Relaxed structures from a DFT study of C substituting for Si at the coincidence interface of Si-terminated CoSi2(111) with β-Si3N4(0001)

They can include metastable forms and reference structures, such as a clean host or a free molecule. Learned potentials proposed many of the starting structures, and made any amorphous part.

A periodic cell (CCo20N32Si63), relaxed in r2SCAN with the first 26 atoms held:
116
Lattice="7.5171 0 0 -3.7586 6.51 0 3.7586 -2.17 27.2728" pbc="T T T"
Si 3.755 2.171 0.519
Si 0.167 2.176 0.615
Si -1.964 5.275 0.615
Si 1.785 5.571 0.615
Si 9.728 -1.459 23.218
Si 5.142 -1.187 23.218
Si 7.67 2.648 23.218
N -0.004 4.341 23.22
N 2.367 0.247 23.263
N 6.115 1.931 23.263
N 2.783 4.335 23.263
N 8.937 -1.884 24.659
N 5.17 -0.29 24.659
N 8.434 2.176 24.659
Si 2.268 1.125 24.775
Si 5.404 1.406 24.775
N 3.755 2.171 24.774
Si 3.593 3.982 24.775
Si 9.295 -1.256 26.278
Si 5.535 -0.913 26.278
Si 7.711 2.172 26.278
Si 3.755 2.171 26.638
Co 7.246 -2.151 27.038
Co 9.51 0.845 27.038
Co 5.784 1.308 27.038
Co -0.004 4.341 27.212
Si 3.69 0.05 2.116
Si 5.63 3.235 2.117
Si 1.899 3.335 2.118
Si 7.487 0.037 2.21
Co 0.026 2.224 2.887
Co 3.743 2.21 2.886
Co -1.919 5.415 2.881
Co 1.822 5.507 2.923
Si 1.876 1.104 3.659
Si 5.633 1.163 3.711
Si -0.028 4.384 3.707
Si 3.712 4.38 3.701
Si -0.023 2.242 5.199
Si 3.73 2.238 5.198
Si -1.912 5.483 5.191
Si 1.838 5.504 5.246
Co 1.851 1.15 5.948
Co 5.61 1.197 6.042
Co -0.063 4.398 6.041
Co 3.747 4.402 6.019
Si 7.486 0.076 6.743
Si 1.843 3.329 6.727
Si 3.724 0.076 6.754
Si 5.605 3.339 6.859
Si 1.815 1.2 8.221
Si 5.615 1.206 8.343
Si 3.763 4.443 8.311
Si -0.075 4.427 8.358
Co 1.839 3.378 9.026
Co 3.679 0.123 9.06
Co 7.486 0.111 9.058
Co 5.618 3.365 9.553
Si 3.665 2.26 9.653
Si 1.832 5.546 9.805
Si -1.925 5.609 9.788
Si 0.046 2.228 9.891
Si 3.794 0.317 11.335
Si 2.052 3.367 11.303
Si 7.546 -0.034 11.398
C 6.207 2.993 11.523
Co 4.322 2.644 11.732
Co 5.455 4.852 12.027
Co 5.531 -0.817 12.133
Co 0.401 2.095 12.158
Si 0.057 4.298 12.455
Si 1.98 0.731 12.796
Si 5.85 1.319 12.801
Si 3.486 4.397 12.924
N -0.004 4.292 14.339
Si 5.224 -1.139 14.375
N 2.332 0.201 14.444
Si 0.189 2.487 14.37
Si 5.868 5.004 14.359
N 6.104 1.861 14.472
N 2.812 4.311 14.529
N 5.133 -0.274 15.891
Si 2.368 1.12 15.898
Si 5.305 1.43 15.912
N 0.978 2.123 15.884
N 3.747 2.118 15.898
Si 3.593 3.813 15.949
N 5.156 4.522 15.888
N 0.004 4.302 17.336
Si 5.138 -1.186 17.361
N 2.351 0.188 17.366
N 6.137 1.894 17.366
Si 0.19 2.598 17.352
N 2.78 4.324 17.39
Si 5.95 4.986 17.358
N 5.156 -0.247 18.826
Si 2.381 1.115 18.837
Si 5.333 1.466 18.842
N 0.984 2.123 18.824
N 3.756 2.143 18.843
N 5.133 4.549 18.832
Si 3.559 3.848 18.859
Si 9.701 -1.508 20.299
Si 5.134 -1.161 20.299
N 2.359 0.206 20.315
N 6.141 1.916 20.31
Si 7.715 2.617 20.292
N 0 4.322 20.287
N 2.77 4.338 20.321
N 5.162 -0.238 21.764
Si 2.374 1.148 21.784
Si 5.326 1.474 21.786
N 0.972 2.144 21.766
N 3.756 2.162 21.796
Si 3.569 3.865 21.794
N 5.133 4.579 21.769

A periodic cell (CCo20N32Si63), relaxed in r2SCAN with the first 26 atoms held:
116
Lattice="7.5171 0 0 -3.7586 6.51 0 3.7586 -2.17 27.2728" pbc="T T T"
Si 3.755 2.171 0.519
Si 0.167 2.176 0.615
Si -1.964 5.275 0.615
Si 1.785 5.571 0.615
Si 9.728 -1.459 23.218
Si 5.142 -1.187 23.218
Si 7.67 2.648 23.218
N -0.004 4.341 23.22
N 2.367 0.247 23.263
N 6.115 1.931 23.263
N 2.783 4.335 23.263
N 8.937 -1.884 24.659
N 5.17 -0.29 24.659
N 8.434 2.176 24.659
Si 2.268 1.125 24.775
Si 5.404 1.406 24.775
N 3.755 2.171 24.774
Si 3.593 3.982 24.775
Si 9.295 -1.256 26.278
Si 5.535 -0.913 26.278
Si 7.711 2.172 26.278
Si 3.755 2.171 26.638
Co 7.246 -2.151 27.038
Co 9.51 0.845 27.038
Co 5.784 1.308 27.038
Co -0.004 4.341 27.212
Si 3.689 0.046 2.107
Si 5.628 3.233 2.112
Si 1.901 3.328 2.109
Si 7.492 0.036 2.202
Co 0.027 2.221 2.872
Co 3.741 2.207 2.871
Co -1.921 5.412 2.871
Co 1.827 5.505 2.893
Si 1.875 1.103 3.641
Si 5.631 1.159 3.676
Si -0.023 4.384 3.665
Si 3.71 4.377 3.673
Si -0.033 2.246 5.18
Si 3.721 2.234 5.177
Si -1.917 5.481 5.179
Si 1.841 5.499 5.205
Co 1.834 1.149 5.922
Co 5.606 1.182 5.981
Co -0.051 4.405 5.976
Co 3.737 4.396 5.976
Si 3.715 0.083 6.699
Si 7.477 0.067 6.71
Si 1.841 3.323 6.697
Si 5.607 3.335 6.816
Si 1.786 1.184 8.202
Si 5.582 1.218 8.278
Si 3.747 4.425 8.272
Si -0.065 4.455 8.267
Co 7.426 0.071 9.018
Co 3.661 0.154 8.982
Co 1.833 3.365 8.986
Co 5.639 3.373 9.279
Si 3.697 2.3 9.739
Si 0.034 2.222 9.785
Si 1.752 5.533 9.769
Si -1.925 5.585 9.789
Si 7.28 0.084 11.28
Si 3.726 0.329 11.262
Si 1.918 3.461 11.267
Si 6.162 3.408 11.543
Co 1.732 -0.563 11.996
Co 4.06 2.536 11.98
Co 5.445 -0.843 12.105
Co 0.404 2.024 12.098
Si 5.752 1.261 12.896
C 5.135 4.272 12.883
Si 2.358 1.352 13.024
Si 3.317 4.452 12.97
N 2.379 0.175 14.427
Si 0.217 2.542 14.379
Si 5.965 4.918 14.45
Si 1.36 5.35 14.428
N 6.171 1.801 14.513
N 0.023 4.271 14.461
N 2.779 4.382 14.586
N 5.092 -0.261 15.936
Si 2.38 1.088 15.92
Si 5.319 1.429 15.941
N 0.998 2.102 15.908
N 3.752 2.126 15.88
N 5.157 4.524 15.941
Si 3.586 3.827 15.969
Si 5.129 -1.185 17.388
N 2.368 0.177 17.398
N 6.145 1.898 17.391
Si 0.206 2.589 17.366
N 0.008 4.29 17.399
N 2.776 4.327 17.414
Si 5.958 4.975 17.401
N 0.991 2.113 18.845
N 5.158 -0.243 18.85
Si 2.389 1.113 18.855
Si 5.337 1.468 18.857
N 3.76 2.144 18.856
Si 3.557 3.847 18.874
N 5.129 4.547 18.864
Si 9.704 -1.51 20.316
Si 5.133 -1.162 20.311
N 2.368 0.202 20.331
N 6.144 1.921 20.324
Si 7.718 2.617 20.301
N 0.002 4.321 20.311
N 2.766 4.334 20.335
N 5.163 -0.235 21.774
Si 2.377 1.149 21.788
Si 5.326 1.475 21.789
N 0.975 2.143 21.775
N 3.758 2.162 21.806
Si 3.569 3.863 21.797
N 5.131 4.577 21.781

A periodic cell (CCo20N32Si63), relaxed in r2SCAN with the first 26 atoms held:
116
Lattice="7.5171 0 0 -3.7586 6.51 0 3.7586 -2.17 27.2728" pbc="T T T"
Si 3.755 2.171 0.519
Si 0.167 2.176 0.615
Si -1.964 5.275 0.615
Si 1.785 5.571 0.615
Si 9.728 -1.459 23.218
Si 5.142 -1.187 23.218
Si 7.67 2.648 23.218
N -0.004 4.341 23.22
N 2.367 0.247 23.263
N 6.115 1.931 23.263
N 2.783 4.335 23.263
N 8.937 -1.884 24.659
N 5.17 -0.29 24.659
N 8.434 2.176 24.659
Si 2.268 1.125 24.775
Si 5.404 1.406 24.775
N 3.755 2.171 24.774
Si 3.593 3.982 24.775
Si 9.295 -1.256 26.278
Si 5.535 -0.913 26.278
Si 7.711 2.172 26.278
Si 3.755 2.171 26.638
Co 7.246 -2.151 27.038
Co 9.51 0.845 27.038
Co 5.784 1.308 27.038
Co -0.004 4.341 27.212
Si 3.721 0.034 2.115
Si 5.667 3.218 2.115
Si 1.934 3.308 2.115
Si 7.538 0.022 2.21
Co 0.07 2.202 2.894
Co 3.781 2.188 2.884
Co -1.873 5.397 2.888
Co 1.869 5.487 2.885
Si 1.923 1.084 3.688
Si 5.677 1.134 3.689
Si 0.029 4.367 3.691
Si 3.755 4.359 3.674
Si 0.043 2.211 5.214
Si 3.796 2.198 5.201
Si -1.836 5.455 5.206
Si 1.916 5.463 5.203
Co 1.924 1.124 5.989
Co 5.671 1.115 5.996
Co 0.053 4.389 6.006
Co 3.799 4.369 5.968
Si 7.563 0.033 6.737
Si 5.689 3.291 6.745
Si 3.793 0.045 6.813
Si 1.932 3.299 6.778
Si 5.664 1.107 8.289
Si 1.932 1.159 8.281
Si 0.081 4.416 8.313
Si 3.868 4.382 8.262
Co 7.57 0.034 9.039
Co 5.751 3.271 9.058
Co 1.995 3.356 9.119
Co 3.746 0.079 9.195
Si 0.145 2.195 9.771
Si 3.843 2.284 9.841
Si -1.873 5.433 9.864
Si 1.923 5.521 9.853
Si 7.535 0.081 11.33
Si 5.878 3.133 11.265
Si 3.858 0.341 11.433
Si 2.055 3.484 11.427
Co 0.353 2.186 12.126
Co 5.611 -0.859 12.216
Co 3.981 2.554 12.21
Co 4.973 4.881 12.361
Si -0.042 4.424 12.497
Si 1.903 0.689 12.834
Si 5.857 1.255 12.884
C 3.277 4.3 13.062
Si 5.189 -1.123 14.405
Si 0.168 2.55 14.367
N 2.757 4.268 14.423
N -0.067 4.355 14.364
Si 5.781 5.055 14.417
N 2.296 0.239 14.497
N 6.109 1.871 14.517
N 5.14 -0.266 15.912
Si 2.338 1.16 15.923
Si 5.297 1.442 15.942
N 3.739 2.128 15.899
N 0.966 2.188 15.891
Si 3.549 3.814 15.902
N 5.088 4.554 15.921
N -0.04 4.33 17.346
Si 5.109 -1.179 17.377
N 2.319 0.215 17.378
N 6.124 1.909 17.388
Si 0.168 2.629 17.363
N 2.737 4.314 17.364
Si 5.905 5.014 17.375
N 5.143 -0.239 18.835
Si 2.36 1.133 18.849
N 0.97 2.15 18.83
N 3.741 2.151 18.845
Si 3.531 3.853 18.844
N 5.097 4.569 18.841
Si 5.317 1.476 18.857
Si 9.68 -1.497 20.302
Si 5.119 -1.157 20.305
N 2.344 0.215 20.317
N 6.13 1.925 20.318
Si 7.701 2.63 20.299
N -0.02 4.333 20.29
N 2.751 4.338 20.317
N 5.156 -0.234 21.767
Si 2.368 1.152 21.788
Si 5.319 1.478 21.793
N 0.968 2.15 21.766
N 3.75 2.165 21.796
Si 3.56 3.867 21.79
N 5.123 4.584 21.772

A periodic cell (CCo20N32Si63), relaxed in r2SCAN with the first 26 atoms held:
116
Lattice="7.5171 0 0 -3.7586 6.51 0 3.7586 -2.17 27.2728" pbc="T T T"
Si 3.755 2.171 0.519
Si 0.167 2.176 0.615
Si -1.964 5.275 0.615
Si 1.785 5.571 0.615
Si 9.728 -1.459 23.218
Si 5.142 -1.187 23.218
Si 7.67 2.648 23.218
N -0.004 4.341 23.22
N 2.367 0.247 23.263
N 6.115 1.931 23.263
N 2.783 4.335 23.263
N 8.937 -1.884 24.659
N 5.17 -0.29 24.659
N 8.434 2.176 24.659
Si 2.268 1.125 24.775
Si 5.404 1.406 24.775
N 3.755 2.171 24.774
Si 3.593 3.982 24.775
Si 9.295 -1.256 26.278
Si 5.535 -0.913 26.278
Si 7.711 2.172 26.278
Si 3.755 2.171 26.638
Co 7.246 -2.151 27.038
Co 9.51 0.845 27.038
Co 5.784 1.308 27.038
Co -0.004 4.341 27.212
Si 3.702 0.026 2.105
Si 5.638 3.198 2.105
Si 1.925 3.287 2.107
Si 7.513 0 2.204
Co 0.047 2.173 2.872
Co 3.758 2.171 2.922
Co -1.906 5.382 2.873
Co 1.851 5.468 2.872
Si -0.001 4.342 3.616
Si 1.894 1.063 3.681
Si 5.651 1.112 3.683
Si 3.73 4.341 3.682
Si 0.005 2.18 5.163
Si 3.76 2.172 5.226
Si -1.874 5.418 5.163
Si 1.871 5.427 5.164
Co 0.001 4.341 5.914
Co 1.849 1.071 6.008
Co 5.668 1.067 6.012
Co 3.76 4.377 6.012
Si 7.518 0.002 6.649
Si 3.753 0 6.686
Si 1.879 3.26 6.686
Si 5.641 3.253 6.687
Si -0.003 4.34 8.176
Si 1.847 1.09 8.309
Si 5.641 1.06 8.309
Si 3.773 4.361 8.309
Co 3.718 -0.031 8.982
Co 5.68 3.241 8.983
Co 1.869 3.303 8.982
Si 3.757 2.171 9.686
Si 0.026 2.232 9.754
Si -1.848 5.375 9.757
Si 1.811 5.421 9.756
Co 7.511 0.004 10.181
Si 3.661 0.032 11.261
Si 5.646 3.161 11.261
Si 1.949 3.318 11.262
Co 3.753 2.166 11.934
C 7.509 0.008 12.031
Co 5.681 -0.807 12.093
Co 0.215 1.99 12.091
Co 5.361 5.327 12.094
Si -0.006 4.341 12.427
Si 2.087 0.983 12.922
Si 5.616 1.319 12.92
Si 3.559 4.198 12.925
N -0.007 4.34 14.269
Si 5.258 -1.116 14.373
Si 0.156 2.51 14.373
Si 5.842 5.114 14.373
N 2.338 0.284 14.529
N 6.093 1.888 14.528
N 2.825 4.332 14.53
N 5.133 -0.253 15.898
N 0.967 2.187 15.898
N 5.161 4.573 15.899
Si 2.363 1.19 15.963
Si 5.297 1.456 15.962
N 3.753 2.168 15.962
Si 3.599 3.861 15.964
Si 5.134 -1.158 17.373
N 2.341 0.23 17.402
N 6.14 1.917 17.402
Si 0.181 2.638 17.373
N -0.005 4.34 17.351
N 2.779 4.362 17.403
Si 5.945 5.029 17.373
N 5.147 -0.223 18.839
N 0.985 2.16 18.839
N 5.129 4.572 18.84
Si 2.377 1.147 18.868
Si 5.328 1.489 18.868
N 3.754 2.17 18.871
Si 3.556 3.873 18.869
Si 9.697 -1.491 20.306
Si 5.129 -1.145 20.306
N 2.354 0.221 20.329
N 6.142 1.932 20.328
Si 7.712 2.638 20.306
N -0.004 4.34 20.297
N 2.766 4.357 20.329
N 5.157 -0.228 21.771
Si 2.374 1.157 21.795
Si 5.322 1.482 21.795
N 0.975 2.155 21.771
N 3.754 2.171 21.803
Si 3.567 3.873 21.796
N 5.131 4.585 21.772

A slab (CCo20N32Si63), relaxed in r2SCAN with the first 26 atoms held:
116
Lattice="7.5171 0 0 -3.7586 6.51 0 0 0 38.84" pbc="T T F"
Si 0.153 2.648 15.513
N -0.004 4.341 15.516
Si -1.548 5.051 15.513
Si 1.383 5.323 15.513
N 2.367 0.247 15.559
N 6.115 1.93 15.559
N 2.783 4.335 15.559
N 0.917 2.176 16.954
N -2.339 4.626 16.954
N 1.41 6.22 16.954
Si 2.268 1.125 17.071
Si 5.404 1.406 17.071
N 3.755 2.171 17.07
Si 3.593 3.981 17.071
Si 0.194 2.171 18.574
Si -1.982 5.254 18.574
Si 1.775 5.597 18.574
Si 3.755 2.171 18.934
Co 1.993 0.845 19.334
Co 5.784 1.308 19.334
Co 3.487 4.359 19.334
Co -0.004 4.341 19.508
Si 7.513 0.001 20.088
Si 3.926 0.006 20.184
Si 1.795 3.105 20.184
Si 5.544 3.401 20.184
N -0.004 4.341 6.495
N 2.316 0.265 6.723
N 6.125 1.878 6.723
N 2.824 4.37 6.723
Si -0.029 2.67 6.976
Si -1.438 5.198 6.976
Si 1.456 5.154 6.976
Si 2.369 1.163 8.143
Si 5.321 1.474 8.143
Si 3.575 3.875 8.143
N 3.755 2.171 8.185
N 1.012 2.252 8.243
N -2.32 4.505 8.243
N 1.297 6.265 8.242
N 2.315 0.242 9.671
N 6.146 1.888 9.671
Si 0.178 2.627 9.722
N -0.004 4.341 9.677
N 2.804 4.383 9.671
Si -1.579 5.04 9.722
Si 1.39 5.355 9.722
Si 2.382 1.146 11.142
Si 5.329 1.494 11.142
N 3.755 2.171 11.147
Si 3.554 3.872 11.142
N 0.991 2.161 11.163
N -2.388 4.569 11.163
N 1.386 6.292 11.163
N 2.36 0.224 12.618
N 6.138 1.936 12.618
Si 0.192 2.637 12.617
N -0.004 4.341 12.608
N 2.766 4.352 12.618
Si -1.576 5.023 12.617
Si 1.374 5.362 12.617
Si 2.376 1.156 14.086
Si 5.323 1.484 14.086
N 0.975 2.151 14.074
N 3.755 2.171 14.098
Si 3.565 3.872 14.086
N -2.389 4.587 14.074
N 1.403 6.284 14.074
Si 1.885 1.032 21.674
Si 5.674 1.131 21.672
Si 3.698 4.362 21.672
Si -0.006 4.348 21.768
Co 3.805 0.014 22.45
Co 7.51 0.002 22.444
Co 1.855 3.207 22.442
Co 5.6 3.303 22.445
Si -0.036 2.169 23.221
Si 3.755 2.175 23.222
Si 1.892 5.399 23.227
Si -1.872 5.456 23.229
Si 3.759 0.01 24.762
Si 7.508 0.004 24.755
Si 1.869 3.256 24.754
Si 5.625 3.271 24.754
Co -0.015 2.176 25.507
Co 3.755 2.188 25.523
Co -1.888 5.433 25.523
Co 1.877 5.425 25.519
Si 1.872 1.096 26.27
Si 5.634 1.09 26.285
Si -0.006 4.345 26.287
Si 3.751 4.354 26.321
Si 0.006 2.174 27.806
Si 3.756 2.203 27.823
Si -1.897 5.427 27.821
Si 1.865 5.443 27.813
Co 1.894 1.086 28.561
Co 5.638 1.107 28.59
Co -0.01 4.336 28.591
Co 3.72 4.372 28.662
Si 5.614 3.275 29.347
Si 0.021 6.5 29.332
Si 0.005 0.044 29.382
Si 1.851 3.239 29.381
Si 2 1.029 30.793
Si 5.649 1.137 30.878
Si -0.025 4.317 30.881
Si 3.707 4.379 30.954
Co 0.059 6.484 31.633
Co 0.058 0.323 31.708
Co 1.653 3.064 31.704
Co -1.865 3.259 31.65
C -0.239 2.301 31.852
Si 3.747 2.187 32.294
Si -1.896 5.443 32.295
Si 1.919 5.421 32.331

A slab (CCo20N32Si63), relaxed in r2SCAN with the first 26 atoms held:
116
Lattice="7.5171 0 0 -3.7586 6.51 0 0 0 38.84" pbc="T T F"
Si 0.153 2.648 15.513
N -0.004 4.341 15.516
Si -1.548 5.051 15.513
Si 1.383 5.323 15.513
N 2.367 0.247 15.559
N 6.115 1.93 15.559
N 2.783 4.335 15.559
N 0.917 2.176 16.954
N -2.339 4.626 16.954
N 1.41 6.22 16.954
Si 2.268 1.125 17.071
Si 5.404 1.406 17.071
N 3.755 2.171 17.07
Si 3.593 3.981 17.071
Si 0.194 2.171 18.574
Si -1.982 5.254 18.574
Si 1.775 5.597 18.574
Si 3.755 2.171 18.934
Co 1.993 0.845 19.334
Co 5.784 1.308 19.334
Co 3.487 4.359 19.334
Co -0.004 4.341 19.508
Si 7.513 0.001 20.088
Si 3.926 0.006 20.184
Si 1.795 3.105 20.184
Si 5.544 3.401 20.184
N -0.004 4.341 6.497
N 2.316 0.265 6.725
N 6.125 1.878 6.725
N 2.823 4.37 6.725
Si -0.029 2.67 6.978
Si -1.438 5.198 6.978
Si 1.456 5.154 6.978
Si 2.369 1.163 8.145
Si 5.32 1.474 8.145
Si 3.575 3.875 8.145
N 3.755 2.171 8.187
N 1.012 2.252 8.244
N -2.321 4.505 8.244
N 1.297 6.265 8.244
N 2.315 0.241 9.673
N 6.146 1.888 9.673
Si 0.178 2.627 9.724
N -0.004 4.341 9.679
N 2.804 4.383 9.673
Si -1.579 5.04 9.724
Si 1.39 5.355 9.724
Si 2.382 1.146 11.144
Si 5.329 1.494 11.144
N 3.755 2.171 11.149
Si 3.554 3.872 11.144
N 0.991 2.161 11.165
N -2.389 4.569 11.165
N 1.386 6.292 11.165
N 2.36 0.224 12.619
N 6.138 1.936 12.619
Si 0.192 2.638 12.618
N -0.004 4.341 12.609
N 2.766 4.352 12.619
Si -1.576 5.023 12.618
Si 1.374 5.361 12.618
Si 2.376 1.156 14.087
Si 5.322 1.484 14.087
N 0.976 2.151 14.074
N 3.755 2.171 14.099
Si 3.566 3.872 14.087
N -2.39 4.587 14.074
N 1.403 6.284 14.074
Si 1.886 1.033 21.673
Si 5.674 1.134 21.671
Si 3.697 4.364 21.672
Si -0.006 4.349 21.767
Co 3.807 0.016 22.449
Co 7.51 0.005 22.444
Co 1.855 3.209 22.443
Co 5.598 3.306 22.446
Si -0.038 2.173 23.223
Si 3.754 2.176 23.221
Si 1.892 5.401 23.227
Si -1.871 5.459 23.228
Si -0.008 0.015 24.757
Si 3.761 0.011 24.762
Si 1.869 3.26 24.756
Si 5.622 3.278 24.757
Co -0.016 2.188 25.508
Co 3.751 2.185 25.521
Co -1.889 5.445 25.52
Co 1.883 5.428 25.517
Si 1.864 1.101 26.281
Si 5.635 1.091 26.28
Si -0.007 4.355 26.295
Si 3.755 4.353 26.318
Si -0.011 2.192 27.811
Si 3.749 2.19 27.823
Si -1.896 5.441 27.819
Si 1.882 5.437 27.816
Co 1.865 1.11 28.576
Co 5.632 1.105 28.576
Co 3.754 4.346 28.648
Co -0.008 4.368 28.598
Si -0.008 0.017 29.388
Si 3.748 0.048 29.356
Si -1.877 3.256 29.384
Si 1.863 3.259 29.383
Si -0.007 4.415 30.843
Si 1.865 1.045 30.852
Si 5.635 1.043 30.853
Si 3.751 4.294 30.957
Co 3.749 0.019 31.663
Co -1.731 3.162 31.717
Co 1.717 3.163 31.717
Co 3.751 6.446 31.676
C -0.007 2.802 32.053
Si 3.751 2.194 32.303
Si -1.868 5.384 32.339
Si 1.851 5.386 32.34

A slab (CCo20N32Si63), relaxed in r2SCAN with the first 26 atoms held:
116
Lattice="7.5171 0 0 -3.7586 6.51 0 0 0 38.84" pbc="T T F"
Si 0.153 2.648 15.513
N -0.004 4.341 15.516
Si -1.548 5.051 15.513
Si 1.383 5.323 15.513
N 2.367 0.247 15.559
N 6.115 1.93 15.559
N 2.783 4.335 15.559
N 0.917 2.176 16.954
N -2.339 4.626 16.954
N 1.41 6.22 16.954
Si 2.268 1.125 17.071
Si 5.404 1.406 17.071
N 3.755 2.171 17.07
Si 3.593 3.981 17.071
Si 0.194 2.171 18.574
Si -1.982 5.254 18.574
Si 1.775 5.597 18.574
Si 3.755 2.171 18.934
Co 1.993 0.845 19.334
Co 5.784 1.308 19.334
Co 3.487 4.359 19.334
Co -0.004 4.341 19.508
Si 7.513 0.001 20.088
Si 3.926 0.006 20.184
Si 1.795 3.105 20.184
Si 5.544 3.401 20.184
N -0.004 4.341 6.497
N 2.315 0.264 6.724
N 6.125 1.878 6.724
N 2.823 4.37 6.724
Si -0.029 2.67 6.978
Si -1.438 5.198 6.978
Si 1.455 5.154 6.978
Si 2.369 1.163 8.144
Si 5.32 1.475 8.144
Si 3.575 3.875 8.144
N 3.755 2.171 8.186
N 1.012 2.252 8.244
N -2.321 4.505 8.244
N 1.297 6.265 8.244
N 2.316 0.241 9.672
N 6.145 1.889 9.672
Si 0.178 2.627 9.723
N -0.004 4.341 9.679
N 2.803 4.382 9.672
Si -1.579 5.04 9.723
Si 1.389 5.355 9.723
Si 2.382 1.146 11.143
Si 5.329 1.495 11.143
N 3.755 2.171 11.148
Si 3.553 3.872 11.143
N 0.991 2.161 11.164
N -2.389 4.569 11.164
N 1.387 6.292 11.164
N 2.361 0.224 12.619
N 6.138 1.937 12.618
Si 0.192 2.638 12.618
N -0.004 4.341 12.608
N 2.765 4.351 12.619
Si -1.577 5.023 12.618
Si 1.373 5.362 12.618
Si 2.376 1.156 14.087
Si 5.322 1.484 14.087
N 0.975 2.151 14.074
N 3.755 2.171 14.099
Si 3.565 3.872 14.087
N -2.39 4.588 14.074
N 1.403 6.284 14.074
Si 1.879 1.037 21.677
Si 5.667 1.136 21.674
Si 3.697 4.358 21.674
Si -0.019 4.342 21.767
Co 3.796 0.016 22.438
Co 7.507 0.004 22.432
Co 1.849 3.209 22.437
Co 5.59 3.301 22.471
Si -0.039 2.168 23.236
Si 3.741 2.171 23.241
Si 1.885 5.403 23.195
Si -1.878 5.462 23.239
Si 3.753 0.008 24.739
Si 7.501 0.008 24.733
Si 1.86 3.246 24.738
Si 5.614 3.27 24.781
Co 0 2.158 25.541
Co 1.872 5.421 25.475
Co -1.895 5.478 25.548
Co 3.716 2.158 25.561
Si 5.62 1.085 26.26
Si -0.022 4.346 26.255
Si 3.751 4.343 26.253
Si 1.863 1.097 26.381
Si 1.844 5.425 27.733
Si -0.009 2.155 27.82
Si -1.873 5.456 27.838
Si 3.738 2.14 27.856
Co -0.033 4.347 28.544
Co 3.742 4.347 28.546
Co 5.612 1.056 28.559
Co 1.888 1.104 29.025
Si 1.862 3.353 29.178
Si 3.692 6.469 29.195
Si 5.614 3.217 29.321
Si 0.065 6.453 29.419
Si 0.065 4.134 30.808
C 2.55 0.776 30.897
Si 5.856 0.933 30.875
Si 3.887 4.411 30.864
Co 0.726 0.318 31.239
Co 1.898 2.633 31.293
Co 5.633 3.163 31.621
Co 0.308 6.254 31.682
Si 3.866 1.912 32.133
Si 1.948 4.883 32.21
Si -1.668 5.32 32.22
Si -0.044 2.136 32.318

A slab (CCo20N32Si63), relaxed in r2SCAN with the first 26 atoms held:
116
Lattice="7.5171 0 0 -3.7586 6.51 0 0 0 38.84" pbc="T T F"
Si 0.153 2.648 15.513
N -0.004 4.341 15.516
Si -1.548 5.051 15.513
Si 1.383 5.323 15.513
N 2.367 0.247 15.559
N 6.115 1.93 15.559
N 2.783 4.335 15.559
N 0.917 2.176 16.954
N -2.339 4.626 16.954
N 1.41 6.22 16.954
Si 2.268 1.125 17.071
Si 5.404 1.406 17.071
N 3.755 2.171 17.07
Si 3.593 3.981 17.071
Si 0.194 2.171 18.574
Si -1.982 5.254 18.574
Si 1.775 5.597 18.574
Si 3.755 2.171 18.934
Co 1.993 0.845 19.334
Co 5.784 1.308 19.334
Co 3.487 4.359 19.334
Co -0.004 4.341 19.508
Si 7.513 0.001 20.088
Si 3.926 0.006 20.184
Si 1.795 3.105 20.184
Si 5.544 3.401 20.184
N -0.004 4.34 6.495
N 2.315 0.265 6.723
N 6.125 1.877 6.723
N 2.824 4.37 6.723
Si -0.03 2.67 6.976
Si -1.438 5.198 6.976
Si 1.456 5.154 6.976
Si 2.369 1.163 8.143
Si 5.32 1.474 8.143
Si 3.575 3.875 8.143
N 3.755 2.171 8.184
N 1.012 2.252 8.242
N -2.321 4.505 8.243
N 1.297 6.265 8.243
N 2.315 0.241 9.671
N 6.145 1.888 9.671
Si 0.178 2.627 9.722
N -0.004 4.341 9.678
N 2.804 4.382 9.671
Si -1.579 5.04 9.722
Si 1.389 5.355 9.722
Si 2.382 1.146 11.142
Si 5.328 1.494 11.142
N 3.755 2.171 11.147
Si 3.554 3.872 11.142
N 0.99 2.161 11.163
N -2.389 4.569 11.163
N 1.387 6.292 11.163
N 2.361 0.224 12.618
N 6.138 1.936 12.618
Si 0.191 2.637 12.617
N -0.004 4.341 12.608
N 2.766 4.351 12.618
Si -1.576 5.023 12.617
Si 1.374 5.361 12.617
Si 2.376 1.156 14.086
Si 5.322 1.484 14.086
N 0.975 2.151 14.074
N 3.755 2.171 14.098
Si 3.565 3.872 14.086
N -2.39 4.588 14.074
N 1.403 6.284 14.074
Si 1.889 1.024 21.679
Si 5.678 1.121 21.672
Si 3.701 4.354 21.675
Si 0.002 4.339 21.768
Co 1.859 3.205 22.449
Co 5.606 3.293 22.429
Co 0.06 6.509 22.45
Co 3.748 6.5 22.45
Si -0.035 2.16 23.215
Si 3.761 2.164 23.208
Si -1.867 5.444 23.214
Si 1.896 5.391 23.269
Si 5.63 3.254 24.731
Si 1.874 3.243 24.757
Si 0.018 6.494 24.756
Si 3.747 6.494 24.755
Co -0.015 2.162 25.503
Co 3.762 2.163 25.502
Co -1.878 5.419 25.501
Co 1.881 5.405 25.61
Si 1.875 1.081 26.247
Si 5.635 1.079 26.291
Si -0.012 4.326 26.294
Si 3.773 4.325 26.294
Si 0.014 2.145 27.762
Si 3.733 2.139 27.761
Si -1.878 5.444 27.759
Si 1.883 5.406 27.892
Co 1.875 1.073 28.55
Co 5.634 1.241 28.654
C -1.862 3.224 28.733
Co -0.158 4.236 28.654
Co 3.929 4.227 28.653
Si 1.881 3.224 29.336
Si -3.744 6.496 29.338
Si -0.016 6.499 29.337
Co 5.641 3.231 30.579
Si 5.639 0.986 30.922
Si 1.881 1.065 30.852
Si 0.068 4.356 30.919
Si 3.696 4.355 30.917
Co 1.882 3.256 31.65
Co 0.02 6.476 31.653
Co 3.742 6.476 31.654
Si -0.005 2.151 32.117
Si 3.767 2.152 32.118
Si -1.878 5.392 32.114
Si 1.881 5.402 32.306
